Relaxed surfaces of BiSiAsO6 (P312)

Miller indices refer to the conventional cell with roughly a = 4.8 Å, c = 5.0 Å. A slab's termination, or an adsorbate's site, needn't be the most stable one. Unless it was free, the lattice is the bulk crystal's, which may come from another functional.

A (11-22) slab (6 As, 6 Bi, 36 O and 6 Si atoms), relaxed in r2SCAN:
54
Lattice="6.9723 0 0 0 8.3406 0 0 0 23.7309" pbc="T T F"
O 2.39 4.219 7.024
O 0.389 1.784 7.32
O 3.128 1.739 7.512
O 0.393 6.591 7.52
O 3.023 6.565 7.505
Bi 5.375 4.145 7.721
As 1.694 2.756 7.751
Si 1.622 5.555 7.847
O 0.464 4.2 8.285
O 4.616 0.021 8.837
Bi 0.051 8.245 8.908
Si 3.517 1.396 9.173
O 4.884 2.639 9.17
O 4.914 5.66 9.173
As 3.495 6.955 9.153
O 2.141 2.581 9.446
O 2.376 0.029 9.484
O 2.103 5.71 9.467
O 6.301 4.21 10.798
O 3.848 1.569 10.924
O 6.542 6.739 10.871
O 3.9 6.76 10.915
O 6.543 1.63 11.004
Si 5.189 5.564 10.999
As 5.184 2.799 11.066
Bi 1.649 4.158 11.142
O 4.047 4.207 11.244
O 0.942 0.037 12.486
Bi 3.34 8.329 12.589
Si 6.772 1.393 12.731
O 5.418 5.8 12.727
As 6.777 6.969 12.665
O 1.088 2.59 12.816
O 1.141 5.739 12.807
O 5.66 0.04 12.933
O 5.419 2.569 12.86
O 2.613 4.199 14.246
O 2.886 1.539 14.264
O 2.848 6.751 14.285
O 0.075 1.489 14.558
As 1.494 2.784 14.578
Si 1.472 5.567 14.558
O 0.105 6.809 14.561
Bi 4.938 4.074 14.823
O 0.373 4.192 14.894
O 4.525 0.029 15.445
Si 3.367 1.385 15.884
As 3.294 6.927 15.98
Bi 6.586 8.315 16.01
O 1.965 2.394 16.226
O 4.595 2.421 16.211
O 1.861 5.909 16.219
O 4.6 5.954 16.411
O 2.599 0.048 16.706

A (10-11) slab (4 As, 4 Bi, 24 O and 4 Si atoms), relaxed in r2SCAN with the first 15 atoms held:
36
Lattice="4.8154 0 0 2.4077 6.5434 0 0 0 26.1452" pbc="T T F"
O 0.571 0.043 10.532
Si 2.408 4.942 10.941
O 1.513 3.418 11.205
Bi 2.408 1.228 11.476
O 5.758 5.599 11.726
As 4.815 4.056 12.012
O 4.245 2.377 12.463
O 3.302 4.969 12.488
O 1.465 1.39 13.657
O 5.386 3.928 13.746
Si 4.815 2.284 14.154
O 3.921 0.76 14.419
Bi 2.408 5.113 14.69
O 3.35 2.941 14.94
As 2.408 1.398 15.226
O 3.787 0.332 7.34
O 2.832 2.716 7.434
O 3.905 6.273 7.942
Si 2.446 1.211 8.011
Bi 4.555 3.764 8.22
O 0.852 1.822 8.648
As 4.786 0.167 8.776
O 6.662 5.041 9.249
O 3.285 1.134 9.488
O 3.881 4.033 10.412
O 4.21 6.311 15.719
O 0.865 2.325 15.774
O 6.256 5.236 16.718
O 3.002 1.275 16.983
Si 4.825 6.139 17.394
O 3.964 4.549 17.487
Bi 4.845 2.476 17.854
O 0.946 0.112 18.223
As 2.335 5.154 18.239
O 2.024 3.599 18.852
O 5.754 6.056 18.853

A (2-1-12) slab (6 As, 6 Bi, 36 O and 6 Si atoms), relaxed in r2SCAN:
54
Lattice="6.9723 0 0 0 8.3406 0 0 0 25.3816" pbc="T T F"
O 1.675 4.212 7.439
O 3.55 2.508 8.126
O 3.534 5.802 8.184
Bi 4.99 4.243 8.425
As 1.911 2.873 8.578
Si 1.951 5.452 8.624
O 0.157 2.54 8.694
O 0.206 5.737 8.693
O 6.723 0.015 8.925
O 1.944 6.805 9.742
O 1.905 1.493 9.77
O 2.209 4.18 9.76
Si 0.127 1.344 9.987
As 0.123 6.985 9.986
Bi 3.72 8.326 10.039
O 5.363 1.608 10.408
O 5.325 6.709 10.465
O 5.168 4.207 10.713
O 0.423 0.031 11.128
O 0.251 2.543 11.408
O 0.218 5.788 11.456
As 5.475 2.754 11.819
Si 5.48 5.586 11.833
Bi 1.87 4.179 12.027
O 3.706 2.6 12.227
O 3.738 5.709 12.21
O 3.462 0.024 12.395
O 5.815 4.194 12.987
O 5.539 1.539 13.172
O 5.571 6.771 13.154
Bi 0.434 0.009 13.354
Si 3.796 1.416 13.548
As 3.801 6.925 13.562
O 2.087 1.618 13.926
O 2.054 6.714 13.974
O 1.881 4.202 14.254
O 4.109 0.036 14.669
O 3.952 2.538 14.917
O 3.913 5.778 14.973
Bi 5.557 4.156 15.343
As 2.181 2.815 15.396
Si 2.178 5.514 15.395
O 0.095 0.01 15.622
O 0.36 2.635 15.639
O 0.4 5.663 15.612
O 2.553 4.185 16.457
O 2.099 1.567 16.689
O 2.147 6.71 16.687
Si 0.353 1.282 16.758
As 0.393 7.043 16.804
Bi 4.286 0.073 16.956
O 5.743 1.632 17.197
O 5.727 6.678 17.256
O 0.629 0.042 17.943

A (11-20) slab (5 As, 5 Bi, 30 O and 5 Si atoms), relaxed in r2SCAN:
45
Lattice="5.0422 0 0 0 8.3406 0 0 0 25.9756" pbc="T T F"
O 1.92 2.523 7.247
O 1.898 5.78 7.16
O 1.44 0.024 7.698
Bi 0.696 4.096 7.915
Si 2.432 1.341 8.271
As 2.428 6.995 8.251
O 3.617 0.043 8.409
O 3.652 2.411 9.115
O 3.615 5.909 9.134
O 1.576 1.535 9.739
O 1.538 6.756 9.772
O 1.657 4.19 9.869
Bi 5.033 0.009 10.496
As 2.677 2.763 10.577
Si 2.647 5.589 10.566
O 3.614 4.216 11.113
O 3.604 6.741 11.536
O 3.627 1.593 11.607
O 1.593 2.626 12.048
O 1.583 5.695 12.014
O 1.556 0.032 12.329
Si 2.521 1.407 12.988
Bi 0 4.177 12.988
As 2.521 6.944 12.988
O 3.486 0.032 13.647
O 3.449 2.626 13.928
O 3.46 5.695 13.962
O 1.415 1.593 14.368
O 1.439 6.741 14.439
O 1.428 4.216 14.863
As 2.366 2.763 15.398
Si 2.395 5.589 15.41
Bi 0.009 0.009 15.48
O 3.385 4.19 16.107
O 3.466 1.535 16.237
O 3.504 6.756 16.204
O 1.427 5.909 16.842
O 1.39 2.411 16.861
O 1.426 0.043 17.567
Si 2.61 1.341 17.705
As 2.615 6.995 17.724
Bi 4.346 4.096 18.061
O 3.602 0.024 18.277
O 3.122 2.523 18.729
O 3.144 5.78 18.816
